Relaxed structures from a DFT study of an adlayer of NH on Si-terminated C49-TiSi2(021) (axes a < c < b)

They can include metastable forms and reference structures, such as a clean host or a free molecule. Learned potentials proposed many of the starting structures, and made any amorphous part.

A slab (H22N22Si60Ti30), relaxed in rev-vdW-DF2 with the first 50 atoms held:
134
Lattice="11.7086 0 0 -1.6479 11.592 0 0 0 25" pbc="T T F"
Si 1.822 2.099 6
Si 10.859 4.418 6
Si 8.188 6.736 6
Si 5.517 9.055 6
Si 2.845 11.373 6
Si 8.806 2.053 6.371
Si 6.135 4.371 6.371
Si 3.464 6.689 6.371
Si 0.793 9.008 6.371
Si 9.83 11.326 6.371
Ti 7.108 0.096 7.026
Ti 4.437 2.414 7.026
Ti 1.766 4.732 7.026
Ti -0.906 7.051 7.026
Ti 8.132 9.369 7.026
Ti 11.299 2.226 7.299
Ti 8.627 4.544 7.299
Ti 5.956 6.863 7.299
Ti 3.285 9.181 7.299
Ti 0.614 11.499 7.299
Si 9.6 0.269 7.954
Si 6.929 2.587 7.954
Si 4.258 4.906 7.954
Si 1.586 7.224 7.954
Si -1.085 9.543 7.954
Si 4.876 0.222 8.325
Si 2.205 2.541 8.325
Si -0.466 4.859 8.325
Si 8.571 7.177 8.325
Si 5.9 9.496 8.325
Si 0.732 0.844 9.162
Si 9.77 3.162 9.162
Si 7.098 5.481 9.162
Si 4.427 7.799 9.162
Si 1.756 10.117 9.162
Si 7.717 0.797 9.533
Si 5.045 3.115 9.533
Si 2.374 5.434 9.533
Si -0.297 7.752 9.533
Si 8.74 10.07 9.533
Ti 3.347 1.158 10.188
Ti 0.676 3.477 10.188
Ti 9.713 5.795 10.188
Ti 7.042 8.114 10.188
Ti 4.371 10.432 10.188
Ti 10.209 0.97 10.46
Ti 7.538 3.289 10.46
Ti 4.866 5.607 10.46
Ti 2.195 7.926 10.46
Ti -0.476 10.244 10.46
Si 0.516 5.966 11.164
Si 9.52 8.279 11.206
Si 6.851 10.626 11.183
Si 5.876 1.383 11.288
Si 3.222 3.652 11.275
Si 1.182 1.243 11.474
Si 10.138 3.563 11.458
Si 7.451 5.898 11.457
Si 4.791 8.266 11.471
Si 2.102 10.596 11.465
Si 9.679 11.167 12.334
Si 8.712 1.946 12.439
Si 6.016 4.231 12.379
Si 3.392 6.648 12.405
Si 0.63 8.885 12.372
Si 1.245 4.16 12.676
Si 10.257 6.316 12.691
Si 7.54 8.747 12.689
Si 4.942 11.02 12.679
Si 4.064 1.899 12.892
Ti 11.39 2.158 13.175
Ti 3.139 9.232 13.241
Ti 8.537 4.434 13.261
Ti 5.88 6.808 13.267
Ti 0.814 11.575 13.414
Ti 1.074 6.669 13.82
Ti 7.425 11.235 13.851
Ti 3.509 4.57 13.981
Si 8.325 6.911 14.039
Ti 10.088 9.011 13.988
Ti 6.614 1.524 14.271
Si 10.959 4.348 14.317
N 4.821 2.775 14.367
Si 5.278 9.153 14.614
Si -0.021 0.143 14.661
N 7.283 5.601 14.755
Si 1.934 2.059 14.907
Si 6.079 4.25 14.854
N -0.368 10.551 14.921
Si 1.047 9.392 14.998
N 2.706 6.309 15.058
N 0.062 7.999 15.109
N 8.501 1.141 15.177
H 4.393 2.358 15.223
N 9.44 3.99 15.178
N 5.435 7.489 15.206
N 3.679 9.476 15.217
N 8.883 10.617 15.152
N 2.404 3.623 15.345
N 0.187 5.38 15.268
N 8.966 7.818 15.324
N 6.476 10.095 15.31
N 0.263 1.677 15.447
Si 2.734 11.116 15.471
N 3.064 0.879 15.572
H 1.557 4.193 15.581
N 5.809 0.477 15.722
H 7.489 5.784 15.756
H 2.101 5.946 15.819
H 6.266 7.424 15.809
H 7.134 9.499 15.824
H 8.371 0.45 15.94
N 6.989 3.138 15.898
H 9.318 4.746 15.873
N 4.851 4.982 15.911
H 9.536 7.328 16.022
H -0.349 10.598 15.963
Si 8.723 2.635 16.09
Si 4.12 6.611 16.053
H -0.138 7.66 16.055
H 3.536 8.841 16.07
H 8.697 10.378 16.129
H 4.902 11.451 16.098
H -0.155 5.677 16.186
H 11.41 2.031 16.262
H 2.573 0.465 16.38
H 4.335 4.298 16.482
N 1.646 10.081 16.518
H 6.391 2.684 16.601
H 2.13 9.401 17.126
N 3.56 7.43 17.369
N 9.607 2.561 17.461
H 4.162 7.665 18.16
H 9.382 1.982 18.268

A slab (H22N22Si60Ti30), relaxed in rev-vdW-DF2 with the first 50 atoms held:
134
Lattice="11.7086 0 0 -1.6479 11.592 0 0 0 25" pbc="T T F"
Si 1.822 2.099 6
Si 10.859 4.418 6
Si 8.188 6.736 6
Si 5.517 9.055 6
Si 2.845 11.373 6
Si 8.806 2.053 6.371
Si 6.135 4.371 6.371
Si 3.464 6.689 6.371
Si 0.793 9.008 6.371
Si 9.83 11.326 6.371
Ti 7.108 0.096 7.026
Ti 4.437 2.414 7.026
Ti 1.766 4.732 7.026
Ti -0.906 7.051 7.026
Ti 8.132 9.369 7.026
Ti 11.299 2.226 7.299
Ti 8.627 4.544 7.299
Ti 5.956 6.863 7.299
Ti 3.285 9.181 7.299
Ti 0.614 11.499 7.299
Si 9.6 0.269 7.954
Si 6.929 2.587 7.954
Si 4.258 4.906 7.954
Si 1.586 7.224 7.954
Si -1.085 9.543 7.954
Si 4.876 0.222 8.325
Si 2.205 2.541 8.325
Si -0.466 4.859 8.325
Si 8.571 7.177 8.325
Si 5.9 9.496 8.325
Si 0.732 0.844 9.162
Si 9.77 3.162 9.162
Si 7.098 5.481 9.162
Si 4.427 7.799 9.162
Si 1.756 10.117 9.162
Si 7.717 0.797 9.533
Si 5.045 3.115 9.533
Si 2.374 5.434 9.533
Si -0.297 7.752 9.533
Si 8.74 10.07 9.533
Ti 3.347 1.158 10.188
Ti 0.676 3.477 10.188
Ti 9.713 5.795 10.188
Ti 7.042 8.114 10.188
Ti 4.371 10.432 10.188
Ti 10.209 0.97 10.46
Ti 7.538 3.289 10.46
Ti 4.866 5.607 10.46
Ti 2.195 7.926 10.46
Ti -0.476 10.244 10.46
Si 5.854 1.358 11.246
Si 3.202 3.655 11.237
Si 0.519 5.96 11.155
Si 9.532 8.279 11.152
Si 6.847 10.655 11.215
Si 1.134 1.229 11.455
Si 10.147 3.585 11.453
Si 7.472 5.931 11.469
Si 4.808 8.282 11.463
Si 2.125 10.622 11.483
Si 0.707 8.889 12.331
Si 8.74 1.98 12.428
Si 3.421 6.66 12.392
Si 6.049 4.29 12.466
Si 9.689 11.162 12.472
Si 1.256 4.148 12.67
Si 10.29 6.337 12.681
Si 7.607 8.808 12.681
Si 4.904 11.051 12.687
Si 3.922 1.776 12.787
Ti 11.395 2.17 13.171
Ti 3.148 9.221 13.221
Ti 8.574 4.491 13.26
Ti 5.911 6.88 13.27
Ti 0.646 11.476 13.378
Ti 10.286 8.842 13.696
Ti 1.119 6.676 13.752
Ti 3.548 4.59 13.934
Ti 6.529 1.744 14.018
Si 8.402 7.029 14.045
Ti 7.412 11.39 14.036
N 4.665 2.732 14.16
Si 10.942 4.362 14.302
Si 5.215 9.22 14.626
Si 1.97 2.131 14.779
N 7.385 5.782 14.848
Si 11.588 0.217 14.886
Si 6.199 4.473 14.904
N 2.722 6.318 14.996
N 8.237 1.3 15.087
H 4.369 2.35 15.074
N 0.295 8.036 15.068
N 9.439 4.001 15.213
N 0.187 5.403 15.228
N 5.384 7.562 15.209
N 9.143 7.983 15.236
Si 0.834 9.637 15.245
N 3.605 9.572 15.221
N 6.475 10.126 15.239
N -0.783 10.387 15.174
N 2.477 3.645 15.343
N 2.906 0.792 15.425
N 0.321 1.84 15.36
Si 2.686 11.196 15.529
N 5.683 0.65 15.601
H 1.626 4.19 15.599
H 2.082 5.953 15.728
N 8.562 11.376 15.706
H 7.582 5.989 15.845
H 6.435 0.036 15.946
H 7.978 0.663 15.861
H 9.346 4.775 15.891
N 4.845 5.032 15.862
H 6.186 7.536 15.852
H -0.044 7.608 15.937
N 6.914 3.304 15.973
Si 4.098 6.649 16.033
H 3.437 8.908 16.038
H 7.065 9.775 15.996
H -1.31 9.992 15.977
Si 8.598 2.703 16.086
H -0.18 5.733 16.128
H 9.588 7.571 16.063
H 2.387 0.45 16.25
H -0.153 2.26 16.184
H 9.931 0.438 16.465
H 4.402 4.319 16.456
H 6.267 2.79 16.583
N 1.641 10.247 16.676
H 2.14 9.542 17.237
N 9.482 2.363 17.418
N 3.775 7.528 17.384
H 3.148 7.205 18.121
H 9.132 2.004 18.304
